Relaxed structures: amorphous SiO2/HfO2 with an oxide layer of 75% Cs and 25% Sc

Each slab has the added oxide between SiO2 below and HfO2 above. Learned potentials melted, quenched and relaxed it. DFT then relaxed only its middle, for up to 12 steps.

A slab (Cs6Hf24O102Sc2Si24), relaxed in r2SCAN:
158
Lattice="10.5 0 0 0 10.5 0 0 0 30" pbc="T T F"
O 4.412 6.795 5.262
O 7.144 5.593 5.364
O 6.762 8.245 5.402
O 9.366 8.758 5.41
O 7.743 0.365 5.596
O 1.712 7.989 5.593
O 9.973 4.476 5.845
O 1.966 5.513 5.798
Si 6.051 6.814 5.777
Si 2.872 6.86 5.983
Si 7.913 9.271 5.991
O 7.751 3.126 6.141
Si 8.308 4.665 6.167
Si 0.274 8.526 6.23
O 5.55 1.588 6.272
Si 7.18 1.645 6.471
Si 0.908 4.649 6.704
O 0.64 10.018 6.721
O 3.124 0.401 6.823
O 1.903 3.441 7.227
Si 4.538 0.977 7.39
O 5.881 6.712 7.389
O 10.245 7.582 7.43
O 8.402 5.485 7.564
O 3.268 7.054 7.561
O 7.734 9.245 7.64
Si 1.796 0.036 7.693
O 4.245 4.676 7.765
O 7.498 1.3 8.049
O 0.429 5.288 8.137
Si 4.544 6.226 8.147
Si 3.195 3.532 8.239
Si 9.655 6.299 8.215
O 5.365 10.351 8.24
O 4.045 2.17 8.348
O 1.057 1.199 8.587
Si 6.973 10.341 8.598
O 2.264 9.379 8.738
O 2.727 4.025 9.717
O 4.628 6.297 9.737
O 9.346 6.67 9.737
O 6.856 9.658 10.05
Si 0.793 1.08 10.225
Cs 6.881 4.253 10.297
Si 2.783 9.502 10.278
O 9.724 1.03 10.516
O 2.772 7.969 10.691
O 4.273 10.064 10.772
O 1.576 10.325 10.937
O 1.446 2.293 11.007
Si 3.982 6.992 11.047
Si 2.58 3.41 11.238
Si 5.723 9.374 11.196
Si 9.473 7.027 11.332
O 7.336 1.814 11.386
O 8.991 8.58 11.52
O 5.265 7.834 11.572
Si 8.806 1.515 11.806
O 0.537 6.824 11.876
O 3.902 3.147 11.989
O 3.233 6.025 12.081
O 8.492 6.081 12.156
O 1.427 4.334 12.253
O 9.529 2.874 12.407
O 6.569 9.715 12.536
Si 1.674 5.97 12.691
Si 8.188 9.313 12.765
O 8.902 0.285 12.934
Si 0.189 3.558 13.289
Cs 5.794 2.143 13.727
O 10.27 4.957 13.987
O 8.277 8.335 14.02
O 0.897 2.51 14.237
O 1.863 6.305 14.234
Sc 8.63 6.271 14.163
O 7.613 4.832 15.016
Cs 0.306 9.319 15.148
Cs 4.014 8.79 15.406
Cs 4.751 5.216 15.841
Hf 0.845 5.627 16.02
O 9.547 6.716 16.033
Sc 0.95 2.399 16.243
O 9.893 3.917 16.334
Si 8.286 4.163 16.34
O 1.828 0.626 16.597
O 2.041 4.022 16.602
O 7.509 2.815 16.733
O 1.998 7.093 16.656
O 6.52 7.598 16.857
Cs 6.817 0.083 17.037
Hf 8.201 7.218 17.547
O 7.888 5.072 17.699
O 8.889 9.054 18.122
O 0.564 2.165 18.337
O 3.687 8.828 18.263
O 0.743 5.562 18.372
O 3.031 2.129 18.539
O 5.593 2.22 18.507
O 3.494 5.568 18.452
O 0.997 9.014 18.517
Hf 1.861 0.424 18.573
Hf 2.257 7.373 18.64
Hf 7.249 3.224 18.802
Hf 2.203 3.938 18.791
O 8.272 1.561 19.221
O 8.788 7.038 19.59
Hf 9.964 8.867 19.786
Hf 4.436 1.894 20.025
Hf 9.928 2.17 19.994
O 8.84 3.932 19.981
Hf 10.008 5.543 19.996
Hf 4.647 9.011 20.046
O 3.253 0.164 20.095
Hf 4.689 5.643 20.105
O 0.376 0.298 20.283
O 3.549 3.85 20.316
O 0.853 3.832 20.428
O 6.122 4.079 20.363
O 0.728 7.302 20.41
O 3.404 7.308 20.36
O 5.931 7.336 20.389
O 5.798 0.214 20.459
O 4.794 2.074 22.118
O 10.048 2.072 22.094
O 4.794 5.573 22.117
O 10.047 5.571 22.094
O 4.793 9.072 22.118
O 10.047 9.072 22.094
O 2.076 2.066 22.303
O 7.321 2.075 22.302
O 2.075 5.568 22.301
O 7.321 5.572 22.302
O 2.076 9.068 22.304
O 7.319 9.073 22.304
Hf 0.962 0.317 22.582
Hf 6.206 0.324 22.599
Hf 0.962 3.817 22.579
Hf 6.206 3.823 22.6
Hf 0.961 7.318 22.579
Hf 6.206 7.322 22.6
Hf 3.542 2.066 23.701
Hf 8.799 2.072 23.682
Hf 3.541 5.567 23.699
Hf 8.799 5.571 23.682
Hf 3.542 9.067 23.701
Hf 8.797 9.071 23.682
O 10.089 0.322 24.05
O 10.092 3.819 24.05
O 10.091 7.322 24.049
O 2.393 0.317 24.122
O 4.837 0.321 24.074
O 7.65 0.325 24.117
O 2.394 3.817 24.117
O 4.837 3.821 24.075
O 7.652 3.824 24.118
O 2.394 7.316 24.117
O 4.837 7.318 24.074
O 7.652 7.322 24.116

A slab (Cs6Hf24O102Sc2Si24), relaxed in r2SCAN:
158
Lattice="10.5 0 0 0 10.5 0 0 0 30" pbc="T T F"
O 4.008 6.889 5.31
O 0.987 2.714 5.448
O 1.86 5.415 5.436
O 1.375 8.033 5.494
O 0.278 0.039 5.641
O 5.607 4.732 5.681
O 6.736 7.254 5.695
O 9.162 8.438 5.848
Si 2.464 6.873 5.907
O 5.872 1.86 6.031
Si 5.41 6.345 6.004
Si 0.933 4.253 6.07
Si 0.179 8.973 6.147
O 9.908 4.815 6.175
Si 1.073 1.298 6.3
O 6.916 9.828 6.294
O 2.594 0.757 6.521
Si 6.163 3.413 6.498
O 7.766 3.491 6.516
Si 7.649 8.38 6.486
Si 6.219 0.589 7.028
Si 8.824 4.387 7.316
O 2.664 7.051 7.527
O 1.383 4.031 7.599
O 5.21 6.527 7.603
O 4.829 0.07 7.724
O 0.377 8.959 7.746
O 0.527 1.597 7.83
Si 3.307 0.58 7.976
O 5.564 3.476 7.998
O 8.032 5.595 7.996
O 7.292 1.156 8.14
O 7.77 8.082 8.096
Si 3.836 6.4 8.454
O 3.392 2.081 8.598
Si 0.557 3.048 8.578
O 9.531 3.603 8.556
O 3.46 4.846 8.577
Si 4.21 3.451 8.862
O 2.446 10.055 8.938
Si 7.928 6.814 9.087
Si 1.137 9.115 9.157
Si 8 1.358 9.528
O 1.292 7.612 9.83
O 4.056 7.077 9.866
O 9.425 1.546 9.998
O 1.198 3.212 10.014
O 9.293 6.718 9.996
O 6.695 6.884 10.126
O 0.192 9.855 10.231
O 4.618 3.421 10.461
O 6.918 1.23 10.695
Si 0.198 6.9 10.815
Si 5.291 7.416 10.888
O 5.17 9.075 10.944
O 4.011 1.037 11.225
O 0.744 5.456 11.409
Si 1.124 3.806 11.505
Si 10.073 9.64 11.699
O 8.432 9.764 11.732
Si 4.016 2.612 11.782
O 10.429 8.033 12.017
Si 4.688 10.239 11.961
Si 7.518 0.574 12.084
O 2.585 3.416 12.099
O 5.175 6.738 12.291
O 10.485 3.057 12.364
Cs 7.238 4.629 12.522
O 0.098 0.278 12.736
O 6.141 0.127 12.787
O 8.357 1.633 12.949
O 4.826 2.551 13.167
Si 10.002 1.763 13.289
O 3.837 9.928 13.272
Cs 2.582 7.357 13.846
Sc 4.71 0.853 14.522
Cs 6.518 8.006 14.487
O 10.219 2.026 14.804
O 8.581 6.036 15.575
O 3.466 1.385 15.906
O 6.013 0.208 15.95
O 3.881 9.008 16.141
Cs 7.707 3.221 16.364
Cs 0.518 10.27 16.4
Cs 1.508 3.73 16.621
O 1.736 6.924 17.139
Hf 8.649 6.71 17.313
O 7.222 8.175 17.29
Hf 4.125 0.314 17.401
Hf 3.391 7.856 17.63
Hf 7.184 10.262 17.69
O 8.713 0.897 18.056
O 5.866 1.147 18.25
O 2.625 9.723 18.332
O 4.604 6.303 18.384
O 9.816 8.21 18.389
O 9.916 5.488 18.494
O 7.377 5.759 18.596
O 4.928 9.047 18.661
O 3.639 1.897 18.942
Sc 0.817 6.869 18.93
O 0.614 2.096 19.05
Hf 6.252 7.509 19.215
O 7.317 9.454 19.543
O 7.424 2.704 19.816
O 2.596 7.461 19.774
Hf 9.278 1.898 19.887
O 2.252 4.386 19.884
Hf 5.56 2.043 20.024
Hf 2.154 2.246 20.198
Hf 8.791 5.444 20.213
Hf 3.764 5.566 20.187
Hf 9.044 8.824 20.253
Hf 3.425 9.424 20.3
O 7.73 7.214 20.576
O 9.817 0.156 20.704
O 9.837 3.757 20.727
O 4.907 3.878 20.66
O 10.209 7.061 20.709
O 2.171 0.311 20.763
O 4.989 0.258 20.785
O 4.973 7.26 20.78
O 3.622 2.005 22.373
O 8.873 2.008 22.362
O 3.622 5.504 22.373
O 8.876 5.51 22.359
O 3.618 9.012 22.374
O 8.872 9.019 22.359
O 0.904 2.009 22.565
O 6.15 2.006 22.567
O 0.904 5.507 22.561
O 6.15 5.51 22.559
O 0.901 9.011 22.566
O 6.148 9.009 22.56
Hf 10.288 0.261 22.847
Hf 10.29 3.757 22.844
Hf 10.291 7.258 22.842
Hf 5.034 0.258 22.856
Hf 5.037 3.757 22.853
Hf 5.036 7.258 22.854
Hf 7.628 2.007 23.95
Hf 7.626 5.51 23.944
Hf 7.625 9.01 23.945
Hf 2.374 2.006 23.959
Hf 2.373 5.504 23.957
Hf 2.372 9.008 23.96
O 3.67 0.257 24.335
O 8.921 0.261 24.322
O 3.67 3.754 24.329
O 8.921 3.76 24.315
O 3.671 7.257 24.329
O 8.923 7.261 24.312
O 1.226 0.259 24.38
O 6.48 0.256 24.378
O 1.226 3.758 24.38
O 6.481 3.762 24.375
O 1.228 7.256 24.375
O 6.482 7.26 24.373

A slab (Cs6Hf24O102Sc2Si24), relaxed in r2SCAN:
158
Lattice="10.5 0 0 0 10.5 0 0 0 30" pbc="T T F"
O 7.545 0.778 5.166
O 10.329 0.141 5.282
O 1.851 8.677 5.394
O 4.796 1.503 5.51
O 2.401 5.958 5.612
O 2.276 0.732 5.66
O 6.737 3.185 5.678
Si 8.825 0.057 5.894
Si 6.364 1.635 5.923
O 4.416 7.71 5.895
O 8.548 8.969 5.889
Si 2.773 7.508 6.047
Si 1.202 10.078 5.987
O 6.147 5.694 6.089
O 2.776 3.269 6.17
Si 3.366 1.736 6.277
O 0.393 4.509 6.626
Si 2.027 4.667 6.579
Si 6.69 4.343 6.79
O 9.346 6.672 6.83
Si 5.548 6.995 6.851
Si 8.456 7.984 7.155
O 8.212 4.478 7.333
O 8.913 0.657 7.426
Si 9.656 5.201 7.441
O 6.854 7.806 7.363
O 6.475 1.238 7.505
O 2.497 7.604 7.646
O 0.888 9.844 7.577
O 3.584 1.217 7.792
O 5.593 3.934 7.932
O 2.55 5.073 8.068
O 4.798 6.534 8.211
Si 7.773 1.135 8.488
O 9.142 8.653 8.459
Si 3.217 6.475 8.557
Si 0.05 9.358 8.88
O 10.115 5.268 8.989
O 8.253 2.54 9.158
Si 3.807 1.282 9.353
Si 5.282 3.727 9.527
O 5.164 2.115 9.731
O 7.383 0.213 9.76
O 0.88 8.261 9.775
O 2.497 2.08 9.871
O 10.258 0.043 9.97
O 4.022 10.337 10.011
O 3.119 6.739 10.115
O 3.922 4.211 10.259
O 6.609 4.327 10.276
Si 7.865 3.317 10.531
Si 10.38 5 10.544
Si 2.614 3.376 10.847
O 1.29 4.287 10.757
O 9.122 4.133 11.117
Si 7.279 0.627 11.342
O 10.328 6.403 11.341
Si 0.741 7.757 11.325
O 7.319 2.236 11.593
Si 4.399 10.011 11.567
Si 10.182 10.438 11.616
Si 3.547 7.043 11.678
O 4.476 8.417 11.684
O 5.923 0.009 11.953
O 8.628 0.134 12.083
O 10.405 8.9 12.088
O 2.057 7.519 12.211
O 0.744 0.944 12.26
O 2.719 2.752 12.321
O 3.304 0.194 12.51
O 4.319 5.976 12.524
Cs 7.1 6.821 12.534
Si 2.181 1.325 13.034
Cs 4.765 3.575 14.413
O 2.129 1.423 14.566
Cs 3.651 7.438 15.337
O 3.011 4.958 16.026
Cs 0.21 4.538 16.381
Cs 3.943 0.474 16.566
Cs 8.902 10.204 16.978
O 5.221 3.143 17.473
O 8.491 3.229 17.483
O 5.408 6.21 17.491
O 8.526 6.417 17.489
Sc 3.962 4.751 17.633
Sc 7.22 4.92 17.734
O 3.487 8.64 19.013
O 6.972 8.61 18.968
O 0.022 8.689 19.03
O 6.967 0.997 19.113
O 10.491 0.989 19.15
O 3.434 1.002 19.234
O 0.148 3.49 19.215
O 3.296 3.502 19.209
O 3.328 6.122 19.181
Hf 8.781 2.438 19.318
O 0.144 6.205 19.263
Hf 8.789 7.338 19.333
Hf 5.252 2.349 19.443
O 6.945 3.532 19.361
O 7.011 6.102 19.448
Hf 5.286 7.41 19.37
Hf 1.727 7.558 19.603
Hf 1.699 2.278 19.745
Hf 7.002 10.119 20.625
Hf 3.552 10.089 20.702
Hf 10.401 10.121 20.685
Hf 0.013 4.879 20.781
Hf 3.428 4.879 20.827
O 5.261 8.967 20.818
O 8.712 8.972 20.778
O 8.796 3.745 20.925
Hf 6.983 4.799 20.915
O 1.743 9.022 20.95
O 5.14 3.724 20.974
O 5.235 0.996 21.149
O 8.73 0.995 21.137
O 1.696 0.991 21.244
O 1.73 3.718 21.184
O 1.769 6.305 21.248
O 5.147 6.282 21.154
O 8.811 6.264 21.18
O 3.482 5.121 22.886
O 6.985 5.123 22.884
O 10.481 5.121 22.889
O 3.483 10.371 22.881
O 6.993 10.373 22.881
O 10.474 10.373 22.881
O 3.483 2.397 23.077
O 6.984 2.4 23.072
O 10.481 2.4 23.075
O 3.481 7.646 23.078
O 6.982 7.649 23.073
O 10.48 7.647 23.077
Hf 1.73 1.286 23.364
Hf 5.235 1.284 23.363
Hf 8.732 1.281 23.366
Hf 1.729 6.532 23.371
Hf 5.232 6.533 23.368
Hf 8.73 6.53 23.369
Hf 3.483 3.868 24.468
Hf 6.984 3.866 24.466
Hf 10.481 3.866 24.471
Hf 3.482 9.119 24.465
Hf 6.984 9.119 24.464
Hf 10.479 9.12 24.465
O 1.732 5.161 24.844
O 5.234 5.161 24.839
O 8.728 5.159 24.842
O 1.728 10.412 24.832
O 5.235 10.411 24.833
O 8.733 10.41 24.844
O 1.732 2.72 24.892
O 5.233 2.719 24.891
O 8.732 2.716 24.893
O 1.73 7.972 24.893
O 5.232 7.971 24.891
O 8.729 7.967 24.893

A slab (Cs6Hf24O102Sc2Si24), relaxed in r2SCAN:
158
Lattice="10.5 0 0 0 10.5 0 0 0 30" pbc="T T F"
O 6.318 6.711 5.228
O 3.939 5.173 5.251
O 8.316 8.392 5.407
O 9.181 1.003 5.548
O 1.421 1.264 5.482
O 1.202 4.577 5.546
O 3.978 0.631 5.683
O 8.992 4.563 5.745
O 5.67 9.144 5.715
O 0.269 9.429 5.683
O 10.44 6.802 5.754
O 6.534 1.057 5.907
Si 5.37 5.598 5.92
Si 6.825 8.054 5.989
Si 0.126 0.5 6.065
O 6.305 4.277 6.076
Si 2.709 4.539 6.139
Si 9.786 8.22 6.113
Si 10.389 5.257 6.227
Si 5.329 0.082 6.357
Si 2.78 1.459 6.351
O 3.137 3.019 6.436
Si 7.97 1.132 6.63
Si 7.769 4.099 6.734
O 8.038 2.604 7.265
O 4.993 6.322 7.32
O 2.613 5.385 7.523
O 7.034 8.044 7.618
O 0.086 0.824 7.678
O 9.595 8.329 7.728
O 8.042 10.459 7.741
O 2.591 0.856 7.852
O 10.423 5.112 7.862
O 5.168 0.045 7.98
O 7.86 4.992 8.084
Si 8.206 8.943 8.307
Si 3.793 6.082 8.363
Si 1.27 0.757 8.779
Si 9.235 4.966 8.954
O 3.303 7.452 9.066
O 4.401 5.088 9.474
Si 5.08 0.282 9.571
O 1.127 9.856 9.571
O 9.434 3.601 9.825
O 1.329 1.914 9.903
O 8.165 8.886 9.897
O 9.1 6.153 10.048
O 6.589 0.549 10.096
O 4.316 1.658 10.066
O 4.443 9.459 10.323
Si 3.632 8.052 10.543
Si 5.077 5.402 10.91
O 6.654 5.636 10.908
Si 1.072 9.483 11.15
Si 9.273 3.283 11.423
Si 8.164 5.966 11.394
O 4.394 6.848 11.368
O 2.254 8.38 11.367
Si 1.456 1.883 11.529
Si 4.441 2.408 11.534
Si 8.515 8.849 11.477
Si 7.051 0.955 11.595
O 8.206 2.075 11.597
O 10.127 8.98 11.629
O 4.808 3.988 11.675
O 1.367 0.33 12.016
O 0.214 2.794 12.046
O 2.902 2.375 12.097
O 8.733 4.634 12.128
O 8.121 7.416 12.11
O 7.694 10.072 12.21
O 5.661 1.556 12.286
Cs 1.872 5.387 14.412
Cs 3.627 9.293 14.478
O 9.907 6.033 14.647
O 6.523 5.677 15.188
Sc 8.496 5.65 15.84
Cs 0.275 8.545 15.811
Cs 0.772 2.278 15.929
Cs 6.394 2.282 15.962
Cs 6.763 9.131 16.12
O 3.925 0.403 16.446
Hf 4.987 5.694 16.401
O 3.808 7.249 16.377
O 3.962 4.079 16.459
O 9.073 0.291 16.626
O 8.68 3.943 16.889
O 8.464 7.222 17.082
Hf 3.704 0.411 18.33
O 2.439 2.079 18.316
O 5.259 5.862 18.338
O 2.447 9.135 18.31
O 2.51 5.668 18.447
Hf 9.203 0.377 18.528
O 5.007 2.149 18.513
O 10.373 2.139 18.512
O 5.009 9.069 18.5
O 10.339 9.067 18.542
Sc 3.524 3.747 18.578
Hf 3.542 7.47 18.646
Hf 9.076 3.707 18.799
O 10.024 5.633 18.753
Hf 9.027 7.531 18.945
O 7.85 1.816 19.063
O 7.818 9.444 19.052
O 7.364 4.17 19.749
Hf 1.134 5.607 20.045
Hf 1.219 2.082 20.07
Hf 6.193 2.284 20.063
O 7.394 7.174 20.061
Hf 6.183 9.01 20.084
Hf 1.203 9.197 20.079
O 2.386 0.37 20.21
O 2.228 3.852 20.199
Hf 6.1 5.641 20.157
O 2.237 7.42 20.222
O 5.381 0.389 20.492
O 10.282 0.369 20.507
O 4.932 3.926 20.528
O 4.862 7.375 20.505
O 10.232 3.811 20.574
O 10.264 7.432 20.606
O 0.921 2.126 22.21
O 6.172 2.127 22.212
O 0.922 5.636 22.208
O 6.172 5.632 22.212
O 0.924 9.133 22.209
O 6.173 9.133 22.212
O 3.645 2.136 22.406
O 8.894 2.137 22.406
O 3.645 5.636 22.407
O 8.893 5.636 22.404
O 3.645 9.135 22.405
O 8.896 9.134 22.405
Hf 4.76 0.386 22.695
Hf 10.01 0.386 22.693
Hf 4.759 3.886 22.698
Hf 10.008 3.888 22.695
Hf 4.76 7.387 22.695
Hf 10.01 7.386 22.693
Hf 2.174 2.133 23.794
Hf 7.425 2.133 23.796
Hf 2.173 5.635 23.794
Hf 7.425 5.635 23.796
Hf 2.174 9.134 23.794
Hf 7.426 9.134 23.796
O 0.881 0.386 24.166
O 3.322 0.385 24.219
O 6.132 0.386 24.168
O 8.573 0.385 24.218
O 0.882 3.887 24.164
O 3.322 3.885 24.222
O 6.131 3.885 24.17
O 8.573 3.887 24.222
O 0.881 7.387 24.166
O 3.322 7.385 24.22
O 6.131 7.389 24.168
O 8.573 7.383 24.22

A slab (Cs6Hf24O102Sc2Si24), relaxed in r2SCAN:
158
Lattice="10.5 0 0 0 10.5 0 0 0 30" pbc="T T F"
O 1.486 5.811 5.209
O 1.448 0.438 5.503
O 2.027 2.975 5.465
O 0.643 8.482 5.565
O 9.312 0.175 5.883
O 3.98 1.221 5.88
Si 1.259 4.335 5.922
O 6.756 0.891 6.046
O 10.128 4.132 5.962
Si 1.515 7.2 6.118
O 5.111 9.277 6.126
Si 0.287 9.986 6.125
Si 2.407 1.551 6.199
O 3.102 7.544 6.332
Si 5.26 0.381 6.451
Si 8.188 0.898 6.858
Si 4.492 8.036 7.01
O 7.865 5.227 7.138
O 8.543 2.497 7.184
Si 9.067 4.085 7.217
O 5.612 6.841 7.205
O 1.867 4.511 7.425
O 0.76 6.857 7.524
O 0.387 9.993 7.748
O 2.063 1.444 7.829
Si 6.961 6.324 8.004
O 5.217 0.581 8.051
O 8.077 10.421 8.203
Si 0.943 5.465 8.345
O 7.754 7.709 8.437
O 10.018 4.666 8.468
O 4.125 8.691 8.466
Si 0.948 0.635 8.749
Si 7.739 9.172 9.162
Si 4.861 9.972 9.16
O 6.613 5.498 9.371
O 10.212 1.221 9.654
O 6.25 9.341 9.728
O 1.576 5.803 9.777
O 1.851 10.372 9.825
Cs 4.068 3.595 10.085
O 8.798 9.473 10.344
O 4.22 0.189 10.394
Si 9.501 0.336 10.906
Si 7.165 5.338 10.943
O 8.646 5.994 11.049
O 2.211 8.148 11.003
O 7.424 3.717 11.208
Si 1.708 6.61 11.211
Si 1.704 9.681 11.279
O 8.455 1.3 11.714
O 0.225 10.186 11.796
O 6.153 6.019 11.947
O 0.321 6.939 11.917
Si 4.298 0.077 12.023
O 2.684 5.626 12.035
O 4.515 1.646 12.306
Si 7.893 2.72 12.415
Si 9.289 6.719 12.369
O 2.725 10.248 12.401
O 5.328 9.557 12.622
O 8.466 7.981 12.846
Sc 6.418 7.81 13.003
O 9.175 3.16 13.322
O 6.587 2.602 13.408
O 3.969 3.8 13.485
O 1.179 4.04 13.472
Si 2.659 4.855 13.54
Si 4.918 2.47 13.644
O 9.468 5.7 13.634
Si 10.154 4.293 14.022
O 2.755 5.864 14.703
O 6.192 7.773 14.789
O 4.646 1.585 14.94
Cs 3.384 8.512 14.929
Cs 7.095 10.477 15.314
Cs 0.735 1.325 15.611
O 10.117 4.155 15.63
Cs 10.011 8.128 15.91
Cs 5.074 5.455 16.318
O 2.721 2.723 16.927
Hf 4.171 1.522 17.012
O 2.994 10.299 16.966
Si 10.233 5.005 17.066
O 1.044 5.956 17.098
O 5.906 2.783 17.217
O 8.891 5.913 17.247
O 10.48 3.924 18.26
O 5.873 0.613 18.571
O 0.821 0.961 18.572
O 3.442 7.891 18.624
O 6.226 8.044 18.646
O 0.934 8.244 18.614
O 8.459 0.918 18.655
O 8.714 8.217 18.72
Hf 7.11 2.529 18.753
O 3.04 4.621 18.817
Hf 2.01 6.426 18.833
Hf 2.16 9.89 18.84
O 3.373 1.245 18.933
Sc 1.932 2.775 18.912
Hf 7.58 6.421 18.862
O 7.902 4.367 18.964
Hf 7.273 9.71 19.228
O 5.734 5.941 19.806
O 5.704 2.807 20.137
O 0.473 6.135 20.098
Hf 9.98 1.026 20.187
Hf 9.672 4.32 20.201
Hf 4.723 7.89 20.154
Hf 10.084 8.112 20.223
Hf 4.711 0.939 20.341
Hf 4.383 4.471 20.306
O 0.508 2.806 20.441
O 0.628 9.835 20.504
O 8.51 6.336 20.623
O 3.359 9.719 20.566
O 8.496 2.631 20.692
O 3.313 6.322 20.733
O 5.874 9.659 20.659
O 8.603 9.771 20.747
O 3.252 2.788 20.786
O 4.447 0.996 22.371
O 9.694 1.006 22.359
O 4.451 4.499 22.368
O 9.695 4.503 22.362
O 4.451 7.991 22.374
O 9.698 8 22.363
O 1.92 0.991 22.555
O 7.166 1.006 22.563
O 1.92 4.491 22.557
O 7.168 4.508 22.567
O 1.924 7.99 22.562
O 7.169 8.003 22.566
Hf 3.036 2.743 22.848
Hf 8.282 2.756 22.847
Hf 8.281 9.755 22.846
Hf 3.038 6.239 22.852
Hf 8.284 6.255 22.852
Hf 3.037 9.742 22.853
Hf 0.447 0.994 23.943
Hf 0.448 4.492 23.946
Hf 0.449 7.992 23.947
Hf 5.698 1.001 23.956
Hf 5.697 4.501 23.958
Hf 5.699 7.999 23.961
O 4.404 2.751 24.325
O 9.654 2.751 24.319
O 4.401 6.243 24.334
O 9.652 6.249 24.325
O 4.401 9.748 24.332
O 9.651 9.755 24.317
O 1.596 2.74 24.369
O 6.847 2.752 24.378
O 1.593 6.239 24.37
O 6.846 6.255 24.384
O 1.592 9.741 24.37
O 6.843 9.752 24.375

A slab (Cs6Hf24O102Sc2Si24), relaxed in r2SCAN:
158
Lattice="10.5 0 0 0 10.5 0 0 0 30" pbc="T T F"
O 1.109 0.936 5.244
O 3.78 10.468 5.165
O 6.567 9.819 5.424
O 9.047 0.356 5.455
O 8.426 7.992 5.582
Si 2.573 0.771 5.925
Si 8.095 9.594 5.956
Si 10.237 1.318 6.079
O 10.096 2.97 6.089
O 6.473 6.124 6.081
Si 5.128 10.182 6.089
O 3.135 2.263 6.263
O 8.878 5.301 6.328
Si 7.968 6.648 6.438
O 5.051 3.951 6.609
O 5.435 1.147 6.771
O 4.681 8.892 6.975
Si 4.541 2.48 7.059
Si 9.962 4.317 7.051
Si 5.628 5.337 7.232
O 0.673 5.413 7.331
O 2.347 10.496 7.36
O 10.433 0.871 7.634
O 8.275 9.634 7.569
O 2.32 7.533 7.75
O 4.578 6.407 7.839
O 7.896 7.128 8.007
Si 3.906 7.888 7.988
Si 0.96 6.769 8.225
O 10.276 7.886 8.213
O 6.603 4.826 8.43
Si 1.273 0.52 8.465
O 9.624 3.639 8.498
Si 8.754 8.41 8.521
O 4.354 2.448 8.666
O 1.789 1.914 9.044
O 2.601 4.339 9.339
O 4.16 8.484 9.483
Si 3.025 2.797 9.562
O 1.136 9.91 9.594
O 1.197 6.444 9.807
Cs 6.622 0.935 9.933
O 8.61 8.939 9.992
Si 9.507 3.559 10.102
Si 6.706 4.893 10.075
O 8.188 4.375 10.487
Si 1.648 5.054 10.46
O 9.422 2.031 10.652
O 5.662 3.836 10.781
O 0.308 4.205 10.776
O 6.504 6.342 10.767
O 3.091 2.512 11.146
Si 4.234 8.568 11.136
Si 1.312 9.698 11.197
Si 9.104 8.863 11.545
O 0.202 8.593 11.633
O 2.795 9.247 11.581
O 5.465 9.443 11.694
O 4.329 7.059 11.765
O 0.82 0.589 11.882
O 2.446 4.995 11.858
Si 9.812 1.208 12.018
O 8.773 10.429 12.049
Si 5.811 6.519 12.287
O 8.182 7.901 12.338
Si 2.829 3.508 12.44
Si 5.759 3.554 12.447
O 6.629 2.323 12.832
O 6.165 5.066 12.963
O 4.258 3.493 13.149
O 9.758 2.129 13.322
O 1.688 3.057 13.441
Hf 6.819 9.262 13.431
O 6.064 7.445 13.588
Si 0.467 2.503 14.409
Cs 8.978 6.162 14.581
O 8.415 9.221 14.628
O 5.92 9.819 15.07
O 1.014 1.262 15.242
Cs 3.989 1.447 15.4
O 10.429 3.526 15.514
Cs 7.55 2.719 15.711
Cs 0.584 9.16 16.344
Sc 7.488 9.457 16.305
Cs 4.588 7.247 16.786
Sc 1.017 2.337 17.122
O 8.342 0.429 17.232
O 7.846 7.739 17.211
O 2.466 3.58 17.377
O 2.167 0.748 17.583
O 10.126 2.245 18.835
O 4.67 2.183 18.899
O 4.49 9.465 18.867
O 7.446 2.411 19.041
O 4.44 5.511 18.958
O 7.179 5.566 19.009
O 9.716 5.702 19.009
Hf 8.383 7.306 19.048
Hf 3.326 3.862 19.15
O 9.438 9.197 19.096
Hf 3.258 0.547 19.199
Hf 8.575 0.667 19.173
Hf 8.376 4.072 19.595
O 2.504 2.22 20.134
O 1.62 4.413 20.077
O 1.423 7.556 20.067
O 6.912 0.253 20.244
O 6.823 7.736 20.172
O 1.615 10.493 20.231
Hf 5.864 2.193 20.539
Hf 5.643 5.755 20.501
Hf 0.638 2.235 20.622
Hf 0.504 5.908 20.58
Hf 0.312 9.105 20.604
Hf 5.477 9.176 20.566
O 9.712 0.618 20.998
O 4.487 3.932 21.024
O 6.973 3.991 20.968
O 4.479 0.522 21.079
O 9.769 3.897 21.067
O 4.494 7.43 21.116
O 9.51 7.41 21.074
O 0.361 2.217 22.706
O 5.614 2.218 22.712
O 0.364 5.714 22.704
O 5.613 5.719 22.712
O 0.363 9.215 22.706
O 5.616 9.215 22.71
O 3.088 2.22 22.908
O 8.334 2.219 22.9
O 3.087 5.721 22.906
O 8.336 5.721 22.899
O 3.086 9.222 22.908
O 8.338 9.219 22.9
Hf 4.202 0.47 23.199
Hf 9.451 0.47 23.188
Hf 4.202 3.972 23.197
Hf 9.451 3.969 23.186
Hf 4.2 7.472 23.198
Hf 9.452 7.47 23.187
Hf 1.615 2.219 24.292
Hf 6.868 2.217 24.294
Hf 1.614 5.717 24.292
Hf 6.87 5.72 24.293
Hf 1.613 9.218 24.294
Hf 6.87 9.216 24.294
O 0.322 0.469 24.661
O 2.762 0.47 24.723
O 5.576 0.468 24.669
O 8.017 0.468 24.715
O 0.321 3.97 24.66
O 2.763 3.97 24.72
O 5.575 3.972 24.669
O 8.015 3.97 24.712
O 0.321 7.469 24.661
O 2.76 7.47 24.721
O 5.574 7.474 24.668
O 8.018 7.468 24.717
